Relaxed point defects in SbIn3Rh4Ir2S4 (P2)

Each is one defect in a periodic cell, named by the atoms that it adds and removes. Nearby atoms may have rearranged, and its site needn't be the most stable one. Unless it was free, the lattice is the bulk crystal's, which may come from another functional.

Ir in place of one In atom (In11Ir9Rh16S16Sb4, charge -3, atomic moments summing to 0.9 μB), relaxed in r2SCAN:
56
Lattice="-6.5023 0 9.1092 3.2623 -5.6418 9.1132 3.2623 5.6418 9.1132" pbc="T T T"
S -0.323 0.265 2.839
Ir -0.934 -1.262 4.505
Rh -0.638 1.581 4.806
In 0.072 0.004 6.822
S 1.659 -2.843 7.419
S 1.688 2.746 7.475
S -3.223 0.096 7.562
Rh 0.757 -4.147 9.046
Ir 0.949 -1.32 8.967
In -1.581 -2.765 9.11
Ir -4.229 -1.29 9.089
Sb 3.228 -5.624 9.187
Rh -1.612 -0.044 9.169
Sb 3.225 -0.04 9.156
Rh 0.729 1.477 9.164
S 0.067 -0.078 10.717
In -3.23 0.033 11.358
In 1.647 2.848 11.369
Ir 0.881 -4.068 11.779
S -1.327 -2.911 11.98
S 3.237 -0.024 12.041
S -1.578 2.833 12.045
In -4.825 -2.721 13.526
Ir -2.291 -1.348 13.53
Rh -4.923 0.024 13.477
Rh -2.429 -4.15 13.632
Rh 2.611 1.535 13.59
Sb 0.02 -0.023 13.675
Rh -2.514 1.48 13.664
Rh 0.047 2.595 13.656
Ir -2.286 4.313 13.67
Sb 0.015 -5.569 13.789
Ir 2.374 -1.275 13.774
Rh 0.023 -2.829 14.007
S -3.326 -0.026 15.157
S 1.701 2.849 15.236
S 1.72 -2.702 15.441
In 3.311 0.091 15.919
In -1.604 2.836 15.929
In -1.688 -2.797 15.989
S -0.037 0.048 16.571
Rh -3.227 -3.016 18.132
Ir 4.238 -1.338 18.13
Rh 1.646 -0.034 18.144
Ir -0.956 -1.291 18.246
Rh -0.641 1.536 18.187
Rh -3.211 2.547 18.217
Rh -0.681 -4.111 18.289
In 1.649 -2.771 18.28
S 3.187 -0.148 19.788
S -1.592 2.825 19.823
S -1.704 -2.787 19.86
In 0.059 0.048 20.472
In -1.572 -2.737 22.735
Rh -1.579 -0.007 22.698
S 0.004 0.07 24.334

Ir in place of one Sb atom (In12Ir9Rh16S16Sb3, charge +2), relaxed in r2SCAN:
56
Lattice="-6.5023 0 9.1092 3.2623 -5.6418 9.1132 3.2623 5.6418 9.1132" pbc="T T T"
S 0.022 0.014 2.863
In 1.623 -2.764 4.549
Ir -0.944 -1.315 4.519
Rh 1.612 -0.039 4.527
Sb -3.251 0.001 4.595
In 0.027 0.029 6.815
S 1.572 -2.809 7.482
S -3.202 0.023 7.46
S 1.599 2.832 7.463
Rh 0.794 -4.198 9.125
Rh -1.62 -0.031 9.107
Rh 0.756 1.492 9.113
In -1.613 -2.793 9.181
Ir 0.99 -1.324 9.16
S -0.008 0.034 10.732
In 1.672 -2.814 11.371
In -3.269 0.019 11.362
In 1.652 2.875 11.363
S -1.654 -2.869 12.088
S 3.369 0.032 12.078
S -1.649 2.883 12.074
Rh 2.552 -4.17 13.592
Ir 2.334 -1.325 13.643
Sb 0.016 -0.016 13.609
Rh 2.557 1.497 13.613
Rh 0.01 -3.027 13.669
In 4.871 -2.767 13.661
Ir -2.29 -1.303 13.658
Rh -2.556 1.512 13.665
Rh 0.008 2.594 13.663
Rh -2.547 -4.154 13.793
Rh 4.908 -0.05 13.8
Ir -2.291 4.335 13.766
S 1.667 -2.842 15.257
S -3.276 0.041 15.267
S 1.656 2.821 15.265
In -1.549 -2.72 15.931
In 3.174 0.016 15.949
In -1.55 2.753 15.946
S 0.027 0.046 16.633
Rh -3.243 -3.072 18.076
Rh -3.241 2.765 18.144
Rh -0.793 -4.23 18.161
In 1.615 -2.79 18.205
Ir -0.935 -1.352 18.244
Ir 4.223 -1.307 18.172
Ir -0.923 4.318 18.15
Sb -3.216 0.049 18.27
Rh 1.652 -0.038 18.267
Rh -0.72 1.482 18.294
S -1.69 -2.882 19.794
S 3.305 0.006 19.843
S -1.65 2.916 19.817
In 0.013 0.032 20.567
S 0.017 0.016 24.563
Ir 0.028 -0.028 26.829

Ir in place of one Sb atom (In12Ir9Rh16S16Sb3, charge -2), relaxed in r2SCAN:
56
Lattice="-6.5023 0 9.1092 3.2623 -5.6418 9.1132 3.2623 5.6418 9.1132" pbc="T T T"
S 0.021 0.015 2.878
Ir -0.936 -1.323 4.527
In 1.617 -2.765 4.565
Sb -3.242 -0.006 4.573
In 0.02 0.027 6.837
S 1.576 -2.81 7.477
S -3.187 0.016 7.461
S 1.625 2.84 7.473
Rh 0.717 -4.158 9.12
Ir 0.993 -1.308 9.133
Rh -1.625 -0.006 9.11
Rh 0.722 1.54 9.138
Rh 3.253 2.747 9.084
In -1.625 -2.787 9.196
Sb 3.273 0.043 9.161
S 0 0.043 10.722
In 1.687 -2.826 11.344
In -3.279 0.034 11.35
In 1.654 2.867 11.359
S -1.664 -2.839 12.08
S 3.357 0.035 12.066
S -1.649 2.882 12.064
Rh 2.562 -4.163 13.608
Ir 2.333 -1.329 13.634
Rh -4.874 -0.053 13.637
Sb 0.015 -0.005 13.612
Rh 2.563 1.49 13.623
Rh 0.016 2.613 13.65
Rh 0.005 -3.042 13.655
In 4.88 -2.771 13.667
Ir -2.287 -1.3 13.691
Rh -2.544 1.521 13.684
Rh -2.56 -4.138 13.78
Rh 4.905 -0.053 13.786
Ir -2.278 4.352 13.766
S 1.647 -2.835 15.255
S -3.276 0.056 15.281
S 1.641 2.814 15.268
In -1.577 -2.742 15.944
In 3.192 0.014 15.969
In -1.563 2.784 15.969
S 0.04 0.023 16.649
Rh -0.822 -4.233 18.114
Rh -3.266 -3.035 18.1
In 1.577 -2.79 18.229
Ir -0.949 -1.37 18.239
Ir 4.25 -1.285 18.164
Ir -0.811 4.262 18.156
Rh 1.651 -0.075 18.298
Rh -0.744 1.459 18.272
S -1.7 -2.921 19.798
S 3.331 0.008 19.835
S -1.623 2.904 19.812
In 0.015 0.012 20.544
S 0.015 0.026 24.541
Ir 0.07 -0.055 26.745

Ir in place of one Sb atom (In12Ir9Rh16S16Sb3, charge +1, atomic moments summing to 0.9 μB), relaxed in r2SCAN:
56
Lattice="-6.5023 0 9.1092 3.2623 -5.6418 9.1132 3.2623 5.6418 9.1132" pbc="T T T"
S 0.024 0.018 2.869
Ir -0.941 -1.316 4.52
Rh 1.614 -0.04 4.533
In 1.621 -2.765 4.553
Sb -3.247 -0.003 4.584
In 0.026 0.023 6.815
S 1.574 -2.809 7.477
S -3.2 0.025 7.451
S 1.608 2.833 7.461
Rh 0.78 -4.187 9.118
Ir 0.981 -1.322 9.148
Rh -1.62 -0.036 9.092
Rh 0.747 1.501 9.115
In -1.613 -2.797 9.178
S -0.012 0.038 10.727
In 1.674 -2.817 11.364
In -3.267 0.024 11.361
In 1.647 2.874 11.362
S -1.657 -2.872 12.09
S 3.37 0.03 12.075
S -1.647 2.883 12.076
Rh 2.555 -4.166 13.596
Ir 2.33 -1.327 13.639
Sb 0.012 -0.01 13.605
Rh 2.559 1.495 13.609
Rh 0.011 -3.036 13.667
In 4.875 -2.769 13.657
Ir -2.292 -1.304 13.662
Rh -2.554 1.516 13.674
Rh 0.012 2.604 13.661
Rh -2.551 -4.152 13.8
Rh 4.908 -0.053 13.802
Ir -2.282 4.34 13.77
S 1.662 -2.84 15.26
S -3.273 0.04 15.27
S 1.659 2.816 15.264
In -1.558 -2.722 15.935
In -1.546 2.755 15.949
In 3.177 0.013 15.953
S 0.028 0.046 16.642
Rh -0.795 -4.228 18.148
Rh -3.253 -3.05 18.085
Ir -0.911 4.317 18.14
In 1.607 -2.788 18.214
Ir -0.939 -1.353 18.245
Ir 4.227 -1.307 18.171
Rh -3.241 2.755 18.157
Sb -3.222 0.04 18.263
Rh 1.652 -0.047 18.275
Rh -0.719 1.484 18.299
S -1.691 -2.897 19.798
S 3.316 0.008 19.839
S -1.646 2.925 19.817
In 0.015 0.027 20.567
S 0.013 0.014 24.569
Ir 0.027 -0.031 26.833

Ir in place of one Sb atom (In12Ir9Rh16S16Sb3, charge -1, atomic moments summing to 1 μB), relaxed in r2SCAN:
56
Lattice="-6.5023 0 9.1092 3.2623 -5.6418 9.1132 3.2623 5.6418 9.1132" pbc="T T T"
S 0.028 0.019 2.881
Ir -0.938 -1.32 4.523
Rh 1.624 -0.049 4.538
In 1.617 -2.767 4.563
Sb -3.24 -0.005 4.564
In 0.023 0.023 6.829
S 1.576 -2.805 7.474
S -3.187 0.02 7.452
S 1.62 2.841 7.469
Rh 0.729 -4.154 9.117
Ir 0.991 -1.304 9.132
Rh -1.62 -0.023 9.102
Rh 0.729 1.534 9.132
In -1.626 -2.793 9.183
S -0.003 0.045 10.724
In 1.684 -2.823 11.349
In -3.276 0.03 11.355
In 1.652 2.875 11.36
S -1.663 -2.858 12.082
S 3.362 0.03 12.071
S -1.65 2.882 12.068
Rh 2.561 -4.164 13.608
Ir 2.328 -1.33 13.636
Sb 0.013 -0.003 13.61
Rh 2.56 1.492 13.616
Rh 0.007 -3.044 13.656
In 4.878 -2.772 13.662
Ir -2.288 -1.303 13.676
Rh -2.548 1.519 13.681
Rh 0.014 2.616 13.651
Rh -2.558 -4.143 13.793
Rh 4.906 -0.056 13.795
Ir -2.27 4.349 13.769
S 1.648 -2.838 15.259
S -3.267 0.045 15.276
S 1.648 2.812 15.264
In -1.573 -2.735 15.941
In 3.188 0.014 15.965
In -1.557 2.769 15.96
S 0.034 0.03 16.648
Rh -0.816 -4.238 18.123
Rh -3.265 -3.03 18.099
Ir -0.857 4.288 18.141
In 1.583 -2.79 18.229
Ir -0.941 -1.369 18.241
Ir 4.245 -1.286 18.168
Rh -3.247 2.748 18.183
Rh 1.649 -0.069 18.292
Sb -3.22 0.036 18.267
Rh -0.737 1.468 18.281
S -1.697 -2.921 19.799
S 3.327 0.015 19.833
S -1.63 2.915 19.814
In 0.014 0.012 20.553
S 0.017 0.02 24.556
Ir 0.055 -0.045 26.79

Ir in place of one S atom (In12Ir9Rh16S15Sb4, charge -1), loosely relaxed in r2SCAN:
56
Lattice="-6.5023 0 9.1092 3.2623 -5.6418 9.1132 3.2623 5.6418 9.1132" pbc="T T T"
Ir 0.486 0.81 2.433
Ir -0.825 -1.189 4.443
Rh 1.594 0.021 4.656
Rh -0.685 1.493 4.655
In 0.025 0.049 6.886
S 1.662 -2.816 7.512
S -3.212 0.027 7.491
S 1.62 2.807 7.514
In -1.628 -2.772 9.112
Sb 3.242 -0.019 9.116
Rh 3.247 -3.125 9.177
Ir 0.968 -1.339 9.154
Rh -1.635 -0.054 9.155
Rh 0.723 1.479 9.163
Sb 3.21 5.52 9.236
S -0.012 0.014 10.749
In 1.633 -2.889 11.434
In -3.302 -0.025 11.432
In 1.73 2.946 11.381
S -1.613 -2.816 12.041
S 3.29 -0.004 12.023
S -1.641 2.812 12.035
In -4.872 -2.703 13.578
Sb 0.004 0.034 13.612
Rh 2.599 1.524 13.574
Rh 0.054 2.668 13.606
Rh -2.556 -4.135 13.668
Rh 0.001 -3.037 13.672
Ir -2.293 -1.315 13.665
Ir 2.286 -1.297 13.665
Rh -2.491 1.509 13.736
In 4.901 -2.776 13.763
S 1.725 2.915 15.14
S 1.604 -2.78 15.3
S -3.237 0.021 15.304
In -1.631 -2.841 15.948
In 3.273 0.046 15.92
In -1.566 2.869 15.918
S 0.034 0.023 16.564
Rh -0.694 -4.154 18.209
In 1.625 -2.801 18.238
Ir -0.989 -1.332 18.169
Ir 4.163 -1.334 18.227
Rh 1.597 -0.079 18.227
Rh -0.687 1.47 18.166
Rh 3.936 1.486 18.2
Rh -3.23 2.603 18.217
Ir -0.908 4.278 18.175
S 3.21 0.033 19.814
S -1.58 2.78 19.81
S -1.581 -2.86 19.868
In 0.005 0.008 20.489
Sb 3.333 0 22.694
Ir 0.999 -1.292 22.77
Rh -1.611 -0.072 22.765
S 0.002 0.029 24.366

In in place of one S atom (In13Ir8Rh16S15Sb4, charge +1), relaxed in r2SCAN:
56
Lattice="-6.5023 0 9.1092 3.2623 -5.6418 9.1132 3.2623 5.6418 9.1132" pbc="T T T"
Sb 0.01 -0.023 0.046
S 0.056 0.021 2.951
In 1.619 -2.802 4.581
Rh 1.627 -0.09 4.607
In -0.025 -0.032 6.828
S 1.676 -2.838 7.513
S 1.67 2.83 7.513
S -3.301 0.192 7.603
In -1.608 -2.767 9.116
Ir -4.18 -1.273 9.141
Ir 0.997 -1.329 9.127
Rh -1.587 -0.068 9.084
Rh 0.741 1.471 9.118
Ir 0.984 4.331 9.132
Rh 0.752 -4.133 9.156
Rh -3.752 1.614 9.425
S 0.005 -0.006 10.724
In 1.667 -2.793 11.405
In 1.648 2.813 11.387
In -3.266 -0.145 11.486
In -2.099 2.711 11.53
S -1.613 -2.828 12.071
S 3.293 0.007 12.058
Rh 2.611 -4.141 13.625
Rh 2.549 1.494 13.639
Rh -0.051 2.59 13.552
Ir 2.278 4.328 13.645
Rh -2.535 -4.167 13.692
Rh 0.011 -3.084 13.673
Ir -2.286 -1.366 13.74
Ir 2.3 -1.308 13.681
Sb -0.017 0.002 13.657
Rh 4.872 -0.03 13.719
Ir -2.292 4.319 13.691
Rh -2.449 1.41 13.822
In -4.817 2.855 13.752
S 1.646 -2.857 15.241
S 1.536 2.815 15.183
S -3.291 -0.044 15.338
In -1.619 2.92 15.949
In -1.586 -2.849 15.971
In 3.288 0.057 15.954
S 0.056 0.104 16.582
In 1.754 -2.716 17.814
Ir -0.944 -1.258 18.142
Rh -3.155 -3.106 18.195
Sb -3.247 0.014 18.154
Rh 1.656 -0.032 18.214
Rh -0.673 1.515 18.222
Rh -3.217 2.619 18.246
S 3.259 0.044 19.834
S -1.681 -2.617 19.889
S -1.594 2.819 19.856
In 0.029 0.068 20.52
Sb 3.232 -0.052 22.657
S 0.008 0.008 24.401

In in place of one S atom (In13Ir8Rh16S15Sb4, charge -1), relaxed in r2SCAN:
56
Lattice="-6.5023 0 9.1092 3.2623 -5.6418 9.1132 3.2623 5.6418 9.1132" pbc="T T T"
S 0.075 0.038 2.964
In 1.625 -2.767 4.573
Ir -0.937 -1.297 4.553
Rh 1.652 -0.056 4.62
In 0.018 -0.007 6.842
S 1.568 -2.821 7.522
S -3.247 0.023 7.499
S 1.641 2.805 7.516
Rh 3.25 -3.049 9.09
In -1.638 -2.807 9.113
Ir -4.207 -1.321 9.116
Rh -1.623 -0.118 9.081
Rh 0.664 1.502 9.147
Rh 3.248 2.587 9.147
Ir 0.991 4.329 9.123
Rh 0.711 -4.132 9.18
Ir 0.987 -1.306 9.158
S -0.039 -0.002 10.737
In 1.655 -2.796 11.415
In -3.243 0.027 11.413
In 1.662 2.831 11.413
In -1.635 2.849 11.628
S -1.636 -2.817 12.091
S 3.287 0.034 12.08
Rh 2.618 -4.126 13.64
Sb -0.027 0.061 13.636
Sb -0.025 5.565 13.618
Rh -2.56 -4.139 13.717
Rh 0.005 -3.104 13.673
Ir -2.271 -1.327 13.738
Ir 2.275 -1.29 13.67
Rh 4.871 -0.039 13.73
Rh -2.495 1.444 13.681
Rh 2.572 1.505 13.673
Rh 0.082 2.635 13.668
S 1.639 -2.841 15.246
S -3.232 0.045 15.347
S 1.709 2.85 15.338
In -1.619 -2.818 15.949
In -1.574 2.85 15.902
In 3.266 0.045 15.967
S 0.045 0.059 16.611
In 1.631 -2.764 17.849
Sb -3.248 -0.015 18.137
Rh -0.663 -4.131 18.211
Ir -0.956 -1.31 18.186
Rh 1.646 -0.072 18.243
Rh -0.707 1.481 18.221
S -1.65 -2.803 19.819
S 3.271 0.015 19.86
S -1.613 2.816 19.856
In 0.006 -0.01 20.539
In -1.544 -2.77 22.758
Ir 0.946 -1.286 22.843
S -0.014 0.037 24.448
Sb 0.023 -0.002 27.289

In in place of one S atom (In13Ir8Rh16S15Sb4, charge -3), loosely relaxed in r2SCAN:
56
Lattice="-6.5023 0 9.1092 3.2623 -5.6418 9.1132 3.2623 5.6418 9.1132" pbc="T T T"
In 0.017 0.041 2.648
In 1.603 -2.694 4.517
Sb -3.164 0.015 4.601
Ir -0.962 -1.351 4.665
In 0.039 0.041 6.817
S 1.636 -2.786 7.473
S -3.19 0.076 7.486
S 1.626 2.796 7.475
Ir -4.141 -1.329 9.027
Rh 0.737 -4.147 9.095
In -1.603 -2.761 9.104
Ir 0.974 -1.314 9.134
Rh -1.604 -0.03 9.127
Rh 0.736 1.494 9.157
S 0.001 0.028 10.739
In 1.684 -2.849 11.408
In -3.313 0.05 11.406
In 1.69 2.908 11.406
S -1.576 -2.754 12.024
S 3.259 0.035 12.022
S -1.564 2.822 12.047
Rh -2.571 -4.109 13.592
In 4.871 -2.812 13.639
Ir 2.31 -1.313 13.645
Rh 2.59 1.488 13.64
Rh -0.018 -3.016 13.702
Ir -2.283 -1.294 13.673
Rh -4.814 0.002 13.731
Sb 0.009 0.008 13.677
Rh -2.505 1.53 13.706
Rh 0.042 2.607 13.689
Rh 2.519 -4.108 13.763
S -3.194 0.055 15.346
S 1.648 2.717 15.344
S 1.587 -2.728 15.352
In -1.608 -2.809 15.93
In 3.301 0.023 15.91
In -1.599 2.86 15.925
S 0.024 0.049 16.601
Rh -0.665 -4.13 18.199
Rh -3.218 -2.993 18.155
In 1.648 -2.754 18.215
Ir -0.92 -1.296 18.214
Ir 4.163 -1.339 18.163
Sb -3.223 0.007 18.177
Rh 1.643 -0.018 18.204
Rh -0.671 1.507 18.197
Rh -3.227 2.616 18.187
Sb -3.244 5.629 18.207
S -1.608 -2.804 19.824
S 3.252 0.03 19.805
S -1.6 2.848 19.806
In 0.04 0.04 20.474
Ir 1.035 -1.279 22.75
Rh -1.601 -0.078 22.713
S 0.011 0.068 24.294

In in place of one S atom (In13Ir8Rh16S15Sb4, charge -2, atomic moments summing to 0.9 μB), loosely relaxed in r2SCAN:
56
Lattice="-6.5023 0 9.1092 3.2623 -5.6418 9.1132 3.2623 5.6418 9.1132" pbc="T T T"
In 0.06 0.014 2.608
In 1.601 -2.706 4.521
Sb -3.184 0.026 4.605
Ir -0.959 -1.323 4.659
In 0.079 0.049 6.832
S 1.629 -2.782 7.483
S -3.18 0.073 7.474
S 1.614 2.806 7.492
Rh 0.738 -4.141 9.104
In -1.604 -2.759 9.103
Ir 0.968 -1.306 9.141
Rh -1.604 -0.033 9.126
Rh 0.732 1.5 9.168
S -0.009 0.03 10.746
In 1.663 -2.838 11.406
In -3.288 0.049 11.399
In 1.678 2.889 11.413
S -1.587 -2.758 12.031
S 3.276 0.026 12.016
S -1.568 2.829 12.045
Rh -2.567 -4.11 13.613
In 4.851 -2.823 13.635
Ir 2.315 -1.317 13.635
Rh 2.579 1.484 13.617
Rh 2.477 -4.156 13.738
Rh -0.022 -2.987 13.717
Ir -2.286 -1.295 13.684
Rh -4.82 -0.013 13.735
Sb 0.007 0.007 13.669
Rh -2.513 1.533 13.694
Rh 0.037 2.611 13.694
S 1.621 -2.745 15.322
S -3.192 0.065 15.34
S 1.661 2.726 15.317
In -1.615 -2.796 15.937
In 3.296 0.024 15.92
In -1.602 2.853 15.922
S 0.023 0.047 16.597
Ir -0.882 4.315 18.124
Rh -0.665 -4.131 18.182
Rh -3.223 -2.982 18.167
In 1.65 -2.751 18.228
Ir -0.914 -1.3 18.217
Ir 4.182 -1.329 18.201
Sb -3.222 -0.001 18.201
Rh 1.642 -0.009 18.205
Rh -0.672 1.504 18.202
Rh -3.222 2.598 18.183
S -1.596 -2.817 19.819
S 3.241 0.044 19.817
S -1.595 2.856 19.798
In 0.036 0.04 20.482
Rh -1.607 -0.078 22.732
Ir 1.033 -1.279 22.753
S 0.009 0.058 24.301
Sb 0.031 0.002 27.283

Sb in place of one Rh atom (In12Ir8Rh15S16Sb5, charge +2), loosely relaxed in r2SCAN:
56
Lattice="-6.5023 0 9.1092 3.2623 -5.6418 9.1132 3.2623 5.6418 9.1132" pbc="T T T"
S 0.018 0.031 2.956
In 1.625 -2.765 4.549
Ir -0.946 -1.325 4.566
Sb -3.256 0.01 4.602
Rh 1.621 -0.049 4.565
In 0.004 0.031 6.82
S 1.614 -2.804 7.483
S -3.233 0.065 7.469
S 1.664 2.831 7.504
Rh 3.177 -3.087 9.147
In -1.621 -2.625 9.051
Ir 0.933 -1.334 9.116
Sb -6.449 0.001 9.144
Rh -1.621 0.014 9.099
Sb 3.192 0.004 9.112
Rh 0.79 1.482 9.142
In -1.627 2.737 9.144
Ir 1.088 4.289 9.157
S -0.017 0.026 10.732
In 1.608 -2.816 11.398
In -3.237 0.026 11.392
In 1.64 2.808 11.419
S -1.613 -2.811 12.029
S 3.25 0.036 12.049
S -1.604 2.841 12.032
Rh 2.549 1.497 13.639
Rh 2.541 -4.15 13.663
Rh -2.529 -4.144 13.668
Rh 0.011 -3.015 13.675
In 4.872 -2.785 13.663
Ir -2.295 -1.305 13.659
Ir 2.306 -1.321 13.662
Rh 4.884 -0.051 13.662
Sb -0.013 -0.005 13.679
Rh -2.549 1.512 13.667
Rh 0.007 2.61 13.668
S 1.634 -2.807 15.301
S -3.259 0.037 15.275
S 1.63 2.801 15.283
In 3.453 0.056 15.848
In -1.654 -2.833 15.918
In -1.578 2.836 15.92
S -0.101 -0.06 16.497
Rh 3.898 1.471 18.119
Rh -0.741 -4.139 18.186
Ir -1.124 -1.342 18.173
Rh -3.151 2.617 18.207
Ir -0.903 4.308 18.177
Sb 1.714 -0.027 18.309
Rh -0.61 1.434 18.265
S -1.663 -2.838 19.826
S -1.536 2.811 19.813
S 3.587 0.07 20.019
In -0.208 -0.034 20.564
Ir 0.971 -1.308 22.76
S 0.015 0.025 24.379

Sb in place of one Ir atom (In12Ir7Rh16S16Sb5, charge +2), loosely relaxed in r2SCAN:
56
Lattice="-6.5023 0 9.1092 3.2623 -5.6418 9.1132 3.2623 5.6418 9.1132" pbc="T T T"
Sb -0.01 -0.012 0.048
S -0.02 0.061 2.932
In 1.594 -2.808 4.601
Ir -1.01 -1.25 4.552
Rh 1.569 -0.019 4.561
In -0.027 0.078 6.843
S 1.637 -2.782 7.515
S -3.244 0.064 7.514
S 1.617 2.836 7.497
Rh 0.703 -4.147 9.116
Rh 3.256 -3.037 9.131
In -1.635 -2.764 9.059
Rh -1.628 -0.058 9.122
Sb 3.249 0.009 9.098
Rh 0.724 1.494 9.137
Ir 0.949 4.319 9.149
Ir 0.962 -1.306 9.152
S -0.021 0.036 10.747
In 1.438 -2.933 11.317
In -3.289 -0.009 11.371
In 1.615 2.854 11.392
S 3.556 0.303 11.866
S -1.679 -2.851 12.055
S -1.588 2.784 12.06
Rh 2.586 -4 13.522
Sb 2.592 -1.315 13.586
Sb -0.222 -0.047 13.633
Rh 2.561 1.475 13.64
Rh -0.044 -2.798 13.67
Ir -2.527 -1.448 13.665
Rh -2.444 1.376 13.69
Rh 0.048 2.627 13.676
In -4.683 2.766 13.71
Ir -2.291 4.257 13.688
Sb -0.042 -5.589 13.759
S -3.328 -0.019 15.298
S 1.669 2.821 15.263
S 1.583 -2.88 15.371
In -1.594 2.814 15.946
In -1.646 -2.819 15.968
In 3.417 0.184 16.028
S 0.013 0.006 16.551
Rh -0.675 1.498 18.132
Rh -0.705 -4.143 18.236
In 1.63 -2.787 18.228
Ir -0.958 -1.317 18.195
Rh 1.628 -0.069 18.178
Rh -3.234 2.637 18.199
Ir -0.955 4.325 18.203
S 3.201 0.027 19.832
S -1.603 2.767 19.815
S -1.619 -2.795 19.858
In 0.055 -0.01 20.475
Rh 0.783 1.414 22.815
Rh -1.569 -0.094 22.877
S 0.053 -0.036 24.443

Sb in place of one S atom (In12Ir8Rh16S15Sb5, charge -1), loosely relaxed in r2SCAN:
56
Lattice="-6.5023 0 9.1092 3.2623 -5.6418 9.1132 3.2623 5.6418 9.1132" pbc="T T T"
Sb 0.025 0.042 2.747
In 1.607 -2.746 4.56
Sb -3.227 -0.005 4.617
In 0.014 0.025 6.826
S 1.626 -2.8 7.487
S -3.208 0.054 7.484
S 1.629 2.789 7.483
Rh 0.721 -4.15 9.112
In -1.623 -2.776 9.116
Ir 0.967 -1.318 9.136
Rh -1.619 -0.05 9.123
Sb 3.263 -0.009 9.119
Rh 0.713 1.491 9.15
S -0.015 0.02 10.736
In 1.642 -2.826 11.399
In -3.258 0.027 11.394
In 1.653 2.854 11.397
S -1.606 -2.804 12.049
S 3.258 0.029 12.041
S -1.585 2.815 12.06
Rh 2.567 1.486 13.646
Rh -2.559 -4.138 13.656
Rh 2.537 -4.103 13.735
Rh -0.003 -3.044 13.684
In 4.885 -2.797 13.671
Ir -2.284 -1.315 13.68
Ir 2.291 -1.317 13.654
Rh -4.821 -0.037 13.738
Sb -0.003 -0.007 13.676
Rh -2.517 1.497 13.7
Rh 0.023 2.586 13.7
Ir 2.269 4.284 13.737
S 1.583 -2.757 15.342
S -3.198 0.03 15.34
S 1.637 2.735 15.342
In -1.606 -2.805 15.94
In 3.266 0.015 15.928
In -1.608 2.827 15.939
S 0.021 0.037 16.616
Ir -0.916 4.307 18.15
Rh -0.682 -4.146 18.194
Rh -3.231 -3.017 18.178
In 1.635 -2.764 18.226
Ir -0.935 -1.314 18.219
Ir 4.188 -1.333 18.173
Rh 1.635 -0.033 18.226
Rh -0.687 1.493 18.214
Rh -3.24 2.595 18.205
S -1.614 -2.827 19.826
S 3.257 0.011 19.818
S -1.614 2.843 19.819
In 0.026 0.022 20.495
Rh -1.619 -0.072 22.742
Ir 0.998 -1.313 22.775
S -0.015 0.027 24.342
Sb 0.01 -0.013 27.21

S in place of one Rh atom (In12Ir8Rh15S17Sb4, charge +1), relaxed in r2SCAN:
56
Lattice="-6.5023 0 9.1092 3.2623 -5.6418 9.1132 3.2623 5.6418 9.1132" pbc="T T T"
S -0.012 0.025 2.961
In 1.622 -2.777 4.57
Ir -0.951 -1.33 4.575
Sb -3.24 0.003 4.55
In 0.018 0.041 6.821
S 1.562 -2.87 7.503
S -3.216 0.113 7.474
S 1.704 2.788 7.495
Rh 3.145 -3.146 9.135
In -1.63 -2.527 9.093
Ir -4.128 -1.278 9.086
Ir 0.924 -1.345 9.1
Sb 3.218 0.016 9.066
Rh -1.61 0.106 9.106
Rh 0.804 1.465 9.142
Ir 1.017 4.237 9.134
Sb 3.286 5.594 9.189
S -0.001 0.031 10.73
In 1.611 -2.858 11.378
In -3.24 0.079 11.385
In 1.68 2.803 11.425
S -1.634 -2.812 12.016
S 3.265 0.046 12.042
S -1.582 2.842 12.026
Rh 0.002 -3.037 13.627
Ir 2.299 -1.328 13.631
Rh -4.871 -0.06 13.647
Sb -0.001 -0.007 13.613
Rh -2.535 -4.143 13.666
Rh 2.565 -4.148 13.687
Ir -2.28 -1.296 13.659
Rh -2.545 1.514 13.652
Rh 2.562 1.482 13.668
Rh 0.02 2.582 13.671
S 1.599 -2.794 15.282
S -3.265 0.047 15.254
S 1.631 2.794 15.307
In -1.662 -2.822 15.924
In 3.43 -0.13 15.899
In -1.575 2.841 15.926
S -0.054 -0.045 16.542
Rh -0.719 -4.097 18.186
In 1.666 -2.67 18.215
Ir -1.026 -1.331 18.192
S 1.615 0.417 18.199
Rh 3.796 1.44 18.167
Rh -0.594 1.468 18.237
Rh -3.123 2.655 18.215
S -1.697 -2.828 19.811
S -1.501 2.839 19.821
S 3.398 -0.041 19.929
In -0.11 -0.088 20.515
In -1.62 -2.78 22.726
Ir 0.993 -1.311 22.767
Rh -1.608 -0.048 22.761
S 0.017 0.023 24.377

S in place of one Rh atom (In12Ir8Rh15S17Sb4, charge -1), loosely relaxed in r2SCAN:
56
Lattice="-6.5023 0 9.1092 3.2623 -5.6418 9.1132 3.2623 5.6418 9.1132" pbc="T T T"
S -0.002 0.039 2.934
Ir -0.913 -1.334 4.555
In 0.036 0.025 6.826
S -3.212 0.105 7.491
S 1.717 2.842 7.524
S 1.538 -2.92 7.567
Ir -4.127 -1.279 9.104
Ir 0.913 -1.332 9.136
Rh -1.61 0.099 9.129
Rh 0.769 1.497 9.123
Rh 3.176 -3.159 9.153
In -1.608 -2.53 9.235
Sb 3.192 0.012 9.181
Ir 0.969 4.266 9.155
Sb 3.26 5.571 9.28
S 0.006 0.072 10.748
In 1.626 -2.835 11.402
In -3.233 0.081 11.394
In 1.688 2.812 11.417
S -1.613 -2.816 12.023
S 3.281 0.032 12.04
S -1.561 2.793 12.036
Rh -2.51 -4.177 13.647
Rh 0.008 -3.022 13.647
Ir 2.315 -1.329 13.648
Rh -4.865 -0.061 13.642
Rh 2.596 1.497 13.647
Ir -2.267 4.305 13.638
Rh 2.569 -4.147 13.678
In -4.85 -2.785 13.669
Ir -2.328 -1.332 13.652
Sb 0.003 -0.02 13.744
Rh -2.537 1.483 13.666
Rh 0.051 2.586 13.696
S 1.613 -2.802 15.285
S -3.271 0.029 15.265
S 1.694 2.819 15.295
In -1.671 -2.89 15.936
In 3.425 -0.092 15.89
In -1.575 2.869 15.932
S -0.624 0.005 16.389
S 1.68 0.579 17.711
Rh -0.685 -4.105 18.214
In 1.632 -2.58 18.174
Ir -1.028 -1.34 18.222
Rh -0.534 1.47 18.154
Rh -3.119 2.622 18.24
Rh 3.834 1.431 18.35
S -1.668 -2.835 19.84
S -1.457 2.786 19.816
S 3.19 -0.086 19.991
In 0.091 -0.083 20.42
Sb 3.326 -0.017 22.611
In -1.601 -2.786 22.738
Rh -1.577 -0.057 22.735
S 0.033 0.002 24.36
